Relaxed structures from a DFT study of the reaction O-Ta(NtBu)(NEt2)2* + H2O → O-Ta(NtBu)(NEt2)(OH)* + HNEt2 (co-reactant's ligand exchange; following O-H* + Ta(NtBu)(NEt2)3 → O-Ta(NtBu)(NEt2)2* + HNEt2; the grafted Ta is bonded to two O of the surface) on amorphous InGaZnO4 with 6.9 OH per nm²

They can include metastable forms and reference structures, such as a clean host or a free molecule. Learned potentials proposed many of the starting structures, and made any amorphous part.

A slab (C12Ga12H42In12N3O55TaZn12), relaxed in r2SCAN+rVV10 with the first 49 atoms held:
149
Lattice="10.829 0 0 0.3179 10.7511 0 0 0 30" pbc="T T F"
H 6.159 1.301 6.038
H 9.985 6.903 6
O 6.706 1.677 6.732
H 1.831 8.44 6.737
O 10.09 6.826 6.95
O 8.868 9.608 7.05
H 6.772 5.285 7.134
O 2.513 8.651 7.381
H 3.297 10.146 7.561
Zn 3.717 7.121 7.902
Zn 6.086 3.032 8.03
O 6.423 4.947 7.963
O 2.601 5.678 8.016
In 7.698 0.346 8.124
Zn 0.766 6.134 8.088
Ga 9.493 8.29 8.071
O 3.888 10.652 8.162
O 5.386 7.717 8.442
O 4.489 2.702 9.114
O 0.259 7.92 9.051
O 1.716 3.176 9.243
Zn 1.709 9.127 9.236
Ga 4.83 9.322 9.173
O 7.258 2.042 9.269
In 2.622 1.39 9.402
H 9.552 5.044 9.396
O 10.501 5.272 9.447
O 6.345 10.305 9.376
O 8.415 7.617 9.45
In 3.377 4.463 9.578
In 6.727 6.307 9.645
O 9.246 10.389 9.787
O 0.994 0.127 9.881
O 3.435 8.629 10.243
In 5.629 1.426 10.6
O 8.09 4.944 10.619
O 4.987 5.459 10.582
Ga 10.218 0.599 10.681
O 9.913 2.411 10.734
Zn 8.079 2.971 10.749
In 10.23 7.105 10.838
In 7.68 9.351 10.783
In 0.573 3.853 10.89
O 3.678 0.929 11.12
O 2.184 5.177 11.183
Zn 4.381 7.154 11.381
O 6.287 7.765 11.385
O 6.467 2.804 11.964
Zn 2.419 8.977 11.968
O 0.563 8.504 11.887
O 6.58 0.073 11.975
O 1.529 2.303 12.075
O 10.386 5.542 12.206
Zn 5.672 4.572 12.291
Ga 8.671 4.975 12.436
O 9.965 0.336 12.528
O 8.763 8.323 12.462
Ga 2.891 1.197 12.866
O 3.314 7.33 12.913
Ga 7.109 7.54 13.071
Ga 10.287 9.331 13.105
O 8.899 3.294 13.193
O 7.172 5.716 13.206
In 2.317 5.447 13.254
O 3.03 10.116 13.336
In 10.764 2.179 13.432
In 6.534 1.261 13.6
O 4.259 4.612 13.655
O 4.449 1.655 13.88
O 6.021 8.461 14.215
Zn 4.107 8.634 14.163
O 0.957 4.071 14.353
O 1.647 1.385 14.486
O 1.196 6.66 14.718
Ga 4.722 3.247 14.766
O 10.807 9.618 14.858
O 6.594 2.944 15.015
Ga 8.39 3.363 14.998
O 7.433 0.033 15.062
H 1.749 7.286 15.229
Zn 1.89 10.332 15.206
O 9.747 2.144 15.437
O 9.079 5.001 15.456
Ga 0.159 5.313 15.548
O 8.418 7.935 15.581
Ga 7.043 9.175 15.584
Zn 9.235 0.338 15.72
O 2.911 8.704 15.744
In 1.473 2.63 16.127
O 3.613 3.205 16.273
Zn 10.256 8.435 16.308
Ga 8.459 6.355 16.561
H 3.416 8.792 16.561
H 3.718 3.947 16.882
O 1.381 0.706 17.012
O 0.873 4.402 17.025
O 10.324 6.621 17.008
O 5.994 9.065 17.07
O 9.915 10.091 17.363
O 6.975 6.156 17.53
H 0.611 0.476 17.551
H 6.52 7.012 17.568
H 5.979 9.867 17.599
H 8.601 2.544 17.855
H 7.358 3.831 17.872
H 1.845 7.543 18.139
H 9.256 10.044 18.061
H 3.65 5.783 18.281
C 7.855 3.062 18.467
H 0.745 8.859 18.501
Ta 0.268 5.37 18.733
H 7.097 2.335 18.778
H 4.448 4.276 18.8
H 2.692 2.694 18.856
C 1.354 8.072 18.973
H 0.951 2.589 19.058
C 4.04 5.231 19.145
N 9.585 4.58 19.246
H 2.971 9.474 19.183
C 1.864 2.95 19.543
H 4.886 5.796 19.54
C 8.542 3.696 19.687
N 1.743 4.39 19.707
N 0.504 7.115 19.674
H 8.877 8.33 19.683
C 2.433 8.755 19.807
H 7.143 5.32 19.888
H 9.824 1.964 19.98
H 10.056 9.614 20.062
C 2.95 5.036 20.201
H 3.15 8.041 20.212
C 9.568 8.713 20.442
C 7.522 4.501 20.499
H 2.043 1.09 20.619
C 9.139 2.586 20.561
H 2.66 6.007 20.605
H 1.996 9.31 20.639
C 2.05 2.161 20.835
H 6.684 3.871 20.813
C 10.584 7.635 20.807
H 8.35 1.946 20.964
H 3.372 4.468 21.041
H 2.997 2.391 21.324
H 10.065 6.79 21.262
H 8.985 9 21.319
H 9.695 3.022 21.393
H 7.998 4.913 21.391
H 1.242 2.382 21.534
H 0.442 8.028 21.57

A slab (C12Ga12H42In12N3O55TaZn12), relaxed in r2SCAN+rVV10 with the first 49 atoms held:
149
Lattice="10.829 0 0 0.3179 10.7511 0 0 0 30" pbc="T T F"
H 6.159 1.301 6.038
H 9.985 6.903 6
O 6.706 1.677 6.732
H 1.831 8.44 6.737
O 10.09 6.826 6.95
O 8.868 9.608 7.05
H 6.772 5.285 7.134
O 2.513 8.651 7.381
H 3.297 10.146 7.561
Zn 3.717 7.121 7.902
Zn 6.086 3.032 8.03
O 6.423 4.947 7.963
O 2.601 5.678 8.016
In 7.698 0.346 8.124
Zn 0.766 6.134 8.088
Ga 9.493 8.29 8.071
O 3.888 10.652 8.162
O 5.386 7.717 8.442
O 4.489 2.702 9.114
O 0.259 7.92 9.051
O 1.716 3.176 9.243
Zn 1.709 9.127 9.236
Ga 4.83 9.322 9.173
O 7.258 2.042 9.269
In 2.622 1.39 9.402
H 9.552 5.044 9.396
O 10.501 5.272 9.447
O 6.345 10.305 9.376
O 8.415 7.617 9.45
In 3.377 4.463 9.578
In 6.727 6.307 9.645
O 9.246 10.389 9.787
O 0.994 0.127 9.881
O 3.435 8.629 10.243
In 5.629 1.426 10.6
O 8.09 4.944 10.619
O 4.987 5.459 10.582
Ga 10.218 0.599 10.681
O 9.913 2.411 10.734
Zn 8.079 2.971 10.749
In 10.23 7.105 10.838
In 7.68 9.351 10.783
In 0.573 3.853 10.89
O 3.678 0.929 11.12
O 2.184 5.177 11.183
Zn 4.381 7.154 11.381
O 6.287 7.765 11.385
O 6.467 2.804 11.964
Zn 2.419 8.977 11.968
O 0.563 8.503 11.889
O 6.582 0.074 11.975
O 1.529 2.306 12.077
O 10.385 5.54 12.206
Zn 5.671 4.572 12.291
Ga 8.67 4.972 12.437
O 9.966 0.336 12.528
O 8.764 8.323 12.461
Ga 2.892 1.199 12.866
O 3.314 7.33 12.912
Ga 7.111 7.54 13.07
Ga 10.286 9.333 13.106
O 8.899 3.29 13.195
O 7.172 5.715 13.205
In 2.316 5.447 13.255
O 3.028 10.12 13.332
In 10.765 2.177 13.435
In 6.539 1.262 13.6
O 4.258 4.609 13.655
O 4.452 1.653 13.879
O 6.023 8.469 14.208
Zn 4.11 8.64 14.152
O 0.955 4.071 14.36
O 1.651 1.391 14.489
O 1.197 6.658 14.717
Ga 4.721 3.244 14.767
O 10.806 9.621 14.86
O 6.593 2.942 15.017
Ga 8.39 3.358 15
O 7.441 0.039 15.068
H 1.749 7.291 15.221
Zn 1.892 10.335 15.205
O 9.748 2.141 15.442
O 9.073 4.999 15.448
Ga 10.982 5.315 15.549
O 8.411 7.939 15.576
Ga 7.041 9.182 15.58
Zn 9.243 0.333 15.742
O 2.914 8.704 15.727
In 1.468 2.634 16.132
O 3.613 3.201 16.273
Zn 10.255 8.432 16.302
Ga 8.447 6.354 16.55
H 3.417 8.785 16.546
H 3.738 3.925 16.9
O 1.377 0.705 17.007
O 0.86 4.408 17.033
O 10.31 6.621 16.992
O 5.985 9.08 17.063
O 9.93 10.073 17.386
O 6.958 6.153 17.511
H 0.623 0.469 17.564
H 6.507 7.01 17.558
H 5.964 9.891 17.579
H 8.684 2.597 17.86
H 7.393 3.837 17.861
H 2.03 7.187 17.976
H 1.126 8.691 18.127
H 9.261 10.032 18.075
H 3.748 5.656 18.336
C 7.912 3.088 18.463
Ta 0.285 5.413 18.729
C 1.625 7.899 18.718
H 3.464 9.035 18.738
H 7.178 2.334 18.766
H 2.604 2.689 18.784
H 4.45 4.12 18.902
H 0.867 2.625 19.037
C 4.078 5.099 19.221
N 9.587 4.658 19.255
C 1.803 2.947 19.503
N 0.642 7.209 19.546
C 2.796 8.545 19.452
H 4.935 5.631 19.637
C 8.56 3.75 19.69
N 1.725 4.384 19.709
H 7.12 5.339 19.867
H 9.857 2.031 20.018
H 3.377 7.814 20.013
H 10.544 9.029 19.99
H 2.445 9.312 20.143
C 2.944 4.973 20.239
H 8.848 7.218 20.396
H 1.941 1.05 20.511
C 7.5 4.523 20.48
C 10.824 8.09 20.5
C 9.168 2.662 20.585
H 2.689 5.961 20.625
C 2.014 2.111 20.762
H 6.669 3.867 20.757
H 8.383 2.026 21.002
H 3.306 4.395 21.099
C 9.602 7.469 21.143
H 2.996 2.275 21.207
H 0.708 8.379 21.285
H 9.721 3.12 21.407
H 7.935 4.934 21.392
H 1.253 2.345 21.508
H 9.868 6.544 21.658
H 9.168 8.158 21.87

A slab (C12Ga12H42In12N3O55TaZn12), relaxed in r2SCAN+rVV10 with the first 49 atoms held:
149
Lattice="10.829 0 0 0.3179 10.7511 0 0 0 30" pbc="T T F"
H 6.159 1.301 6.038
H 9.985 6.903 6
O 6.706 1.677 6.732
H 1.831 8.44 6.737
O 10.09 6.826 6.95
O 8.868 9.608 7.05
H 6.772 5.285 7.134
O 2.513 8.651 7.381
H 3.297 10.146 7.561
Zn 3.717 7.121 7.902
Zn 6.086 3.032 8.03
O 6.423 4.947 7.963
O 2.601 5.678 8.016
In 7.698 0.346 8.124
Zn 0.766 6.134 8.088
Ga 9.493 8.29 8.071
O 3.888 10.652 8.162
O 5.386 7.717 8.442
O 4.489 2.702 9.114
O 0.259 7.92 9.051
O 1.716 3.176 9.243
Zn 1.709 9.127 9.236
Ga 4.83 9.322 9.173
O 7.258 2.042 9.269
In 2.622 1.39 9.402
H 9.552 5.044 9.396
O 10.501 5.272 9.447
O 6.345 10.305 9.376
O 8.415 7.617 9.45
In 3.377 4.463 9.578
In 6.727 6.307 9.645
O 9.246 10.389 9.787
O 0.994 0.127 9.881
O 3.435 8.629 10.243
In 5.629 1.426 10.6
O 8.09 4.944 10.619
O 4.987 5.459 10.582
Ga 10.218 0.599 10.681
O 9.913 2.411 10.734
Zn 8.079 2.971 10.749
In 10.23 7.105 10.838
In 7.68 9.351 10.783
In 0.573 3.853 10.89
O 3.678 0.929 11.12
O 2.184 5.177 11.183
Zn 4.381 7.154 11.381
O 6.287 7.765 11.385
O 6.467 2.804 11.964
Zn 2.419 8.977 11.968
O 0.563 8.504 11.89
O 6.581 0.073 11.975
O 1.528 2.303 12.076
O 10.385 5.541 12.206
Zn 5.672 4.572 12.29
Ga 8.67 4.973 12.437
O 9.965 0.336 12.528
O 8.764 8.324 12.461
Ga 2.891 1.198 12.866
O 3.315 7.331 12.913
Ga 7.11 7.54 13.071
Ga 10.286 9.333 13.106
O 8.899 3.29 13.194
O 7.172 5.716 13.205
In 2.319 5.446 13.253
O 3.027 10.119 13.334
In 10.764 2.177 13.435
In 6.536 1.262 13.6
O 4.259 4.611 13.655
O 4.449 1.655 13.88
O 6.021 8.467 14.209
Zn 4.108 8.638 14.157
O 0.955 4.07 14.353
O 1.648 1.388 14.489
O 1.201 6.657 14.715
Ga 4.72 3.246 14.767
O 10.806 9.624 14.861
O 6.592 2.943 15.018
Ga 8.388 3.359 14.998
O 7.436 0.039 15.067
H 1.751 7.286 15.224
Zn 1.891 10.334 15.208
O 9.744 2.143 15.444
O 9.074 4.999 15.447
Ga 10.983 5.313 15.542
O 8.413 7.94 15.572
Ga 7.039 9.181 15.58
Zn 9.236 0.337 15.74
O 2.916 8.709 15.739
In 1.469 2.633 16.129
O 3.611 3.207 16.273
Zn 10.254 8.437 16.302
Ga 8.452 6.357 16.546
H 3.425 8.795 16.554
H 3.725 3.944 16.888
O 1.378 0.71 17.014
O 0.857 4.402 17.026
O 10.319 6.623 16.983
O 5.985 9.073 17.063
O 9.913 10.077 17.384
O 6.96 6.154 17.502
H 0.619 0.48 17.567
H 6.509 7.012 17.551
H 5.962 9.88 17.584
H 8.622 2.605 17.973
H 7.366 3.877 17.954
H 1.964 7.437 18.034
H 9.243 10.031 18.072
H 3.724 5.759 18.301
H 0.946 8.845 18.306
C 7.874 3.135 18.573
Ta 0.294 5.418 18.721
H 2.66 2.719 18.82
H 4.471 4.236 18.845
C 1.498 8.045 18.829
H 7.127 2.412 18.914
H 3.175 9.389 19.002
H 0.922 2.642 19.062
C 4.083 5.204 19.177
N 9.594 4.696 19.283
C 1.852 2.985 19.528
H 4.936 5.751 19.581
N 0.567 7.203 19.565
C 2.607 8.708 19.641
N 1.758 4.426 19.701
C 8.562 3.821 19.765
H 7.16 5.447 19.914
H 9.85 2.105 20.119
H 3.293 7.976 20.069
C 2.97 5.047 20.213
H 10.668 8.971 20.435
H 9.564 7.597 20.483
H 2.186 9.301 20.455
H 2.016 1.114 20.583
C 7.543 4.651 20.552
H 2.695 6.029 20.603
C 10.615 7.884 20.592
C 9.171 2.751 20.68
C 2.057 2.182 20.809
H 6.708 4.031 20.892
H 8.387 2.128 21.12
H 3.36 4.479 21.068
H 3.026 2.382 21.268
H 8.024 5.097 21.426
H 1.278 2.417 21.535
H 9.735 3.224 21.485
C 0.247 7.535 22.002
H 11.007 6.456 22.152
H 1.284 7.831 22.164
H 10.453 8.03 22.751

A slab (C12Ga12H42In12N3O55TaZn12), relaxed in r2SCAN+rVV10 with the first 49 atoms held:
149
Lattice="10.829 0 0 0.3179 10.7511 0 0 0 30" pbc="T T F"
H 6.159 1.301 6.038
H 9.985 6.903 6
O 6.706 1.677 6.732
H 1.832 8.44 6.737
O 10.09 6.826 6.95
O 8.868 9.608 7.05
H 6.772 5.285 7.134
O 2.513 8.651 7.381
H 3.297 10.146 7.561
Zn 3.717 7.121 7.902
Zn 6.086 3.032 8.03
O 6.423 4.947 7.963
O 2.601 5.678 8.016
In 7.698 0.346 8.124
Zn 0.766 6.134 8.088
Ga 9.493 8.29 8.071
O 3.888 10.652 8.162
O 5.386 7.717 8.442
O 4.489 2.702 9.114
O 0.259 7.92 9.051
O 1.716 3.176 9.243
Zn 1.709 9.127 9.236
Ga 4.83 9.322 9.173
O 7.258 2.042 9.269
In 2.622 1.39 9.402
H 9.552 5.044 9.396
O 10.501 5.272 9.447
O 8.415 7.617 9.45
O 6.345 10.305 9.376
In 3.377 4.463 9.578
In 6.727 6.307 9.645
O 9.246 10.39 9.787
O 0.994 0.127 9.881
O 3.435 8.628 10.243
In 5.629 1.426 10.6
O 8.09 4.944 10.619
O 4.987 5.459 10.582
Ga 10.218 0.599 10.681
O 9.913 2.411 10.734
Zn 8.079 2.971 10.749
In 10.23 7.105 10.838
In 7.68 9.351 10.783
In 0.573 3.853 10.89
O 3.678 0.929 11.12
O 2.184 5.177 11.183
Zn 4.381 7.154 11.381
O 6.286 7.765 11.385
O 6.467 2.804 11.964
Zn 2.419 8.978 11.968
O 0.554 8.519 11.876
O 6.568 0.065 11.974
O 1.536 2.343 12.11
O 10.391 5.539 12.202
Zn 5.665 4.559 12.29
Ga 8.675 4.976 12.43
O 9.968 0.339 12.53
O 8.755 8.311 12.482
Ga 2.891 1.2 12.881
O 3.321 7.332 12.907
Ga 7.094 7.535 13.049
Ga 10.281 9.334 13.107
O 8.913 3.316 13.216
O 7.183 5.712 13.22
In 2.331 5.435 13.262
O 3.037 10.12 13.325
In 10.755 2.18 13.448
In 6.53 1.24 13.608
O 4.292 4.63 13.69
O 4.445 1.677 13.892
O 6.009 8.371 14.24
Zn 4.093 8.639 14.177
O 1.616 1.358 14.491
O 0.949 4.075 14.453
O 1.221 6.647 14.654
Ga 4.749 3.258 14.808
O 10.738 9.553 14.876
O 6.615 2.878 15.024
Ga 8.398 3.38 15.016
O 7.781 10.701 15.001
H 1.732 7.316 15.157
Zn 1.841 10.31 15.219
H 5.988 5.908 15.393
O 9.723 2.12 15.455
O 9.074 4.992 15.597
Ga 0.177 5.385 15.613
Ga 6.917 9.203 15.63
Zn 9.228 0.299 15.727
O 2.847 8.686 15.706
O 8.198 7.927 16.025
In 1.42 2.619 16.131
O 3.581 3.22 16.282
O 6.245 5.64 16.285
Zn 10.125 8.377 16.353
H 3.363 8.787 16.516
Ga 7.976 6.176 16.576
O 5.573 9.573 16.801
H 3.704 3.985 16.857
H 5.481 10.52 16.945
O 1.372 0.697 17.017
O 10.571 6.663 16.989
O 0.738 4.313 17.15
O 9.959 10.073 17.387
H 0.608 0.435 17.55
H 2.871 6.879 17.937
H 9.312 10.103 18.097
H 6.438 7.833 18.222
H 7.678 3.851 18.473
N 8.378 5.821 18.497
H 0.834 8.125 18.515
H 6.401 5.05 18.568
Ta 10.543 5.245 18.588
H 9.65 1.538 18.732
H 3.345 8.431 18.659
H 8.932 7.812 18.823
C 2.853 7.473 18.854
C 7.391 4.791 18.956
H 1.334 1.896 19.182
C 6.819 7.689 19.234
C 8.222 7.1 19.256
C 1.416 7.678 19.321
H 3.442 6.949 19.61
N 10.426 3.849 19.716
H 6.828 8.671 19.714
C 9.487 1.62 19.809
N 0.784 6.425 19.761
H 6.106 7.066 19.772
H 8.47 1.977 19.979
C 1.096 2.034 20.237
H 1.392 8.389 20.158
H 9.587 0.625 20.255
H 8.54 6.939 20.291
C 10.507 2.596 20.412
C 7.326 4.595 20.458
H 1.198 1.066 20.737
H 1.827 2.722 20.666
H 6.733 3.706 20.683
H 8.326 4.454 20.864
H 6.855 5.438 20.965
C 1.165 6.107 21.143
H 1.296 5.03 21.237
H 2.133 6.572 21.365
C 10.232 2.761 21.914
H 10.017 6.05 21.999
H 10.763 7.657 22.032
H 9.217 3.111 22.101
C 10.956 6.587 22.148
H 10.357 1.803 22.426
H 10.929 3.476 22.355
H 0.462 6.412 23.173

A slab (C12Ga12H44In12N3O56TaZn12), relaxed in r2SCAN+rVV10 with the first 49 atoms held:
152
Lattice="10.829 0 0 0.3179 10.7511 0 0 0 30" pbc="T T F"
H 6.159 1.301 6.038
H 9.985 6.903 6
O 6.706 1.677 6.732
H 1.832 8.44 6.737
O 10.09 6.826 6.95
O 8.868 9.608 7.05
H 6.772 5.285 7.134
O 2.513 8.651 7.381
H 3.297 10.146 7.561
Zn 3.717 7.121 7.902
Zn 6.086 3.032 8.03
O 6.423 4.947 7.963
O 2.601 5.678 8.016
In 7.698 0.346 8.124
Zn 0.766 6.134 8.088
Ga 9.493 8.29 8.071
O 3.888 10.652 8.162
O 5.386 7.717 8.442
O 4.489 2.702 9.114
O 0.259 7.92 9.051
O 1.716 3.176 9.243
Zn 1.709 9.127 9.236
Ga 4.83 9.322 9.173
O 7.258 2.042 9.269
In 2.622 1.39 9.402
H 9.552 5.044 9.396
O 10.501 5.272 9.447
O 8.415 7.617 9.45
O 6.345 10.305 9.376
In 3.377 4.463 9.578
In 6.727 6.307 9.645
O 9.246 10.39 9.787
O 0.994 0.127 9.881
O 3.435 8.628 10.243
In 5.629 1.426 10.6
O 8.09 4.944 10.619
O 4.987 5.459 10.582
Ga 10.218 0.599 10.681
O 9.913 2.411 10.734
Zn 8.079 2.971 10.749
In 10.23 7.105 10.838
In 7.68 9.351 10.783
In 0.573 3.853 10.89
O 3.678 0.929 11.12
O 2.184 5.177 11.183
Zn 4.381 7.154 11.381
O 6.286 7.765 11.385
O 6.467 2.804 11.964
Zn 2.419 8.978 11.968
O 0.556 8.515 11.882
O 6.569 0.064 11.976
O 1.53 2.332 12.103
O 10.388 5.545 12.204
Zn 5.669 4.556 12.279
Ga 8.672 4.985 12.433
O 9.969 0.336 12.531
O 8.758 8.318 12.491
Ga 2.883 1.193 12.876
O 3.328 7.334 12.914
Ga 7.093 7.549 13.052
Ga 10.292 9.335 13.116
O 8.91 3.314 13.188
O 7.172 5.723 13.22
In 2.344 5.433 13.259
O 3.032 10.112 13.334
In 10.756 2.179 13.453
In 6.526 1.242 13.61
O 4.287 4.617 13.655
O 4.437 1.654 13.892
O 6.028 8.4 14.249
Zn 4.107 8.64 14.171
O 0.976 4.079 14.428
O 1.621 1.356 14.487
O 1.219 6.653 14.652
Ga 4.711 3.246 14.789
O 10.767 9.575 14.885
O 6.597 2.921 14.979
Ga 8.39 3.392 14.989
O 7.752 10.73 15.043
H 1.708 7.329 15.155
Zn 1.872 10.314 15.235
H 6.333 5.779 15.282
O 9.706 2.133 15.429
O 9.083 5.028 15.482
Ga 10.986 5.373 15.567
Zn 9.215 0.322 15.726
Ga 6.915 9.209 15.666
O 2.942 8.714 15.78
In 1.516 2.64 16.119
O 8.24 8.012 16.107
O 6.42 5.763 16.246
O 3.584 3.309 16.271
Zn 10.165 8.446 16.397
H 3.549 8.957 16.5
H 3.601 4.242 16.629
Ga 8.182 6.235 16.633
H 3.463 6.604 16.685
H 4.871 5.928 16.791
O 5.556 9.532 16.842
O 10.464 6.656 16.938
O 1.428 0.736 17.035
O 0.712 4.306 17.11
O 3.914 5.834 17.052
H 5.506 10.462 17.085
H 7.104 3.629 17.218
O 10.004 10.156 17.406
H 0.638 0.501 17.544
H 1.479 7.64 17.913
H 8.637 3.106 17.996
H 9.345 10.162 18.106
C 7.611 3.447 18.167
H 6.591 7.813 18.404
N 8.491 5.752 18.54
Ta 10.679 5.251 18.601
H 7.074 2.633 18.657
C 7.57 4.694 19.03
H 6.544 5.074 19.035
H 2.825 7.388 19.006
C 1.749 7.604 18.97
H 9.085 7.707 19.012
H 2.012 9.743 19.05
H 9.889 1.435 19.146
C 8.357 6.979 19.386
C 6.971 7.61 19.408
H 1.527 1.908 19.498
N 1.027 6.49 19.604
C 1.484 8.964 19.606
H 0.418 9.204 19.588
N 10.621 3.925 19.807
H 6.243 6.99 19.93
H 7.022 8.566 19.933
H 7.853 4.459 20.062
C 9.727 1.684 20.197
H 8.7 2.029 20.32
H 8.662 6.724 20.408
C 1.316 2.201 20.529
C 10.72 2.763 20.646
H 1.827 8.999 20.642
H 9.862 0.775 20.791
H 2.049 2.954 20.828
C 1.472 6.274 20.987
H 1.675 5.211 21.132
H 2.421 6.803 21.137
H 1.439 1.322 21.167
H 10.369 6.153 21.934
H 11.039 7.79 21.896
C 0.458 6.736 22.025
C 10.427 3.137 22.104
H 9.43 3.575 22.19
H 0.323 3.864 22.47
H 10.472 2.253 22.745
H 0.847 6.593 23.036

A slab (C12Ga12H44In12N3O56TaZn12), relaxed in r2SCAN+rVV10 with the first 49 atoms held:
152
Lattice="10.829 0 0 0.3179 10.7511 0 0 0 30" pbc="T T F"
H 6.159 1.301 6.038
H 9.985 6.903 6
O 6.706 1.677 6.732
H 1.832 8.44 6.737
O 10.09 6.826 6.95
O 8.868 9.608 7.05
H 6.772 5.285 7.134
O 2.513 8.651 7.381
H 3.297 10.146 7.561
Zn 3.717 7.121 7.902
Zn 6.086 3.032 8.03
O 6.423 4.947 7.963
O 2.601 5.678 8.016
In 7.698 0.346 8.124
Zn 0.766 6.134 8.088
Ga 9.493 8.29 8.071
O 3.888 10.652 8.162
O 5.386 7.717 8.442
O 4.489 2.702 9.114
O 0.259 7.92 9.051
O 1.716 3.176 9.243
Zn 1.709 9.127 9.236
Ga 4.83 9.322 9.173
O 7.258 2.042 9.269
In 2.622 1.39 9.402
H 9.552 5.044 9.396
O 10.501 5.272 9.447
O 8.415 7.617 9.45
O 6.345 10.305 9.376
In 3.377 4.463 9.578
In 6.727 6.307 9.645
O 9.246 10.39 9.787
O 0.994 0.127 9.881
O 3.435 8.628 10.243
In 5.629 1.426 10.6
O 8.09 4.944 10.619
O 4.987 5.459 10.582
Ga 10.218 0.599 10.681
O 9.913 2.411 10.734
Zn 8.079 2.971 10.749
In 10.23 7.105 10.838
In 7.68 9.351 10.783
In 0.573 3.853 10.89
O 3.678 0.929 11.12
O 2.184 5.177 11.183
Zn 4.381 7.154 11.381
O 6.286 7.765 11.385
O 6.467 2.804 11.964
Zn 2.419 8.978 11.968
O 0.556 8.515 11.883
O 6.57 0.064 11.977
O 1.531 2.333 12.105
O 10.387 5.543 12.202
Zn 5.67 4.555 12.274
Ga 8.671 4.983 12.434
O 9.97 0.337 12.532
O 8.759 8.32 12.493
Ga 2.883 1.195 12.877
O 3.331 7.336 12.915
Ga 7.092 7.552 13.053
Ga 10.293 9.337 13.12
O 8.909 3.308 13.185
O 7.171 5.724 13.218
In 2.346 5.434 13.259
O 3.026 10.116 13.334
In 10.757 2.178 13.456
In 6.53 1.243 13.609
O 4.284 4.608 13.642
O 4.439 1.646 13.895
O 6.031 8.414 14.246
Zn 4.111 8.652 14.161
O 0.975 4.081 14.433
O 1.621 1.364 14.495
O 1.2 6.66 14.628
Ga 4.705 3.243 14.783
O 10.767 9.582 14.891
O 6.594 2.923 14.974
Ga 8.389 3.389 14.985
H 1.68 7.344 15.125
O 7.757 10.741 15.052
Zn 1.875 10.322 15.242
H 6.351 5.745 15.251
O 9.71 2.139 15.434
O 9.078 5.029 15.464
Ga 10.98 5.378 15.559
Zn 9.221 0.327 15.741
Ga 6.91 9.222 15.669
O 2.953 8.721 15.777
In 1.502 2.65 16.129
O 8.229 8.029 16.127
O 6.419 5.761 16.218
O 3.574 3.327 16.261
Zn 10.158 8.462 16.409
H 3.459 6.713 16.503
H 3.57 8.982 16.484
H 3.565 4.277 16.561
Ga 8.177 6.239 16.612
H 4.838 5.981 16.666
O 5.542 9.556 16.834
O 3.864 5.908 16.855
O 10.44 6.663 16.91
O 1.448 0.744 17.041
O 0.71 4.334 17.122
H 5.485 10.49 17.057
H 7.152 3.573 17.182
O 10.028 10.167 17.424
H 0.676 0.497 17.57
H 1.583 7.56 17.864
H 8.695 3.093 17.972
C 7.66 3.407 18.134
H 9.38 10.178 18.134
H 6.476 7.696 18.391
N 8.469 5.739 18.521
H 7.139 2.579 18.62
Ta 10.655 5.298 18.599
H 3.596 8.549 18.772
C 1.602 7.749 18.938
C 7.572 4.653 18.992
H 6.536 5.005 18.979
H 8.979 7.713 19.01
H 1.12 8.727 19.087
H 10.108 1.477 19.161
H 3.545 6.857 19.267
C 8.281 6.953 19.375
C 6.868 7.523 19.396
C 3.058 7.825 19.389
N 0.816 6.696 19.6
H 1.677 2.121 19.708
N 10.608 4.001 19.838
H 6.169 6.88 19.93
H 6.879 8.488 19.907
H 7.844 4.427 20.03
C 9.863 1.704 20.2
H 8.803 1.958 20.257
H 8.594 6.7 20.397
H 3.155 8.147 20.427
C 1.37 2.425 20.712
C 10.728 2.866 20.707
H 10.036 0.807 20.802
H 2.008 3.252 21.031
C 0.924 6.734 21.06
H 1.522 1.58 21.39
H 1.959 6.541 21.372
H 10.252 8.271 21.367
H 1.075 8.895 21.358
H 0.318 5.92 21.452
C 0.451 8.053 21.665
C 10.293 3.234 22.131
H 9.271 3.619 22.128
H 0.119 4 22.548
H 10.331 2.36 22.786
H 0.485 7.995 22.754
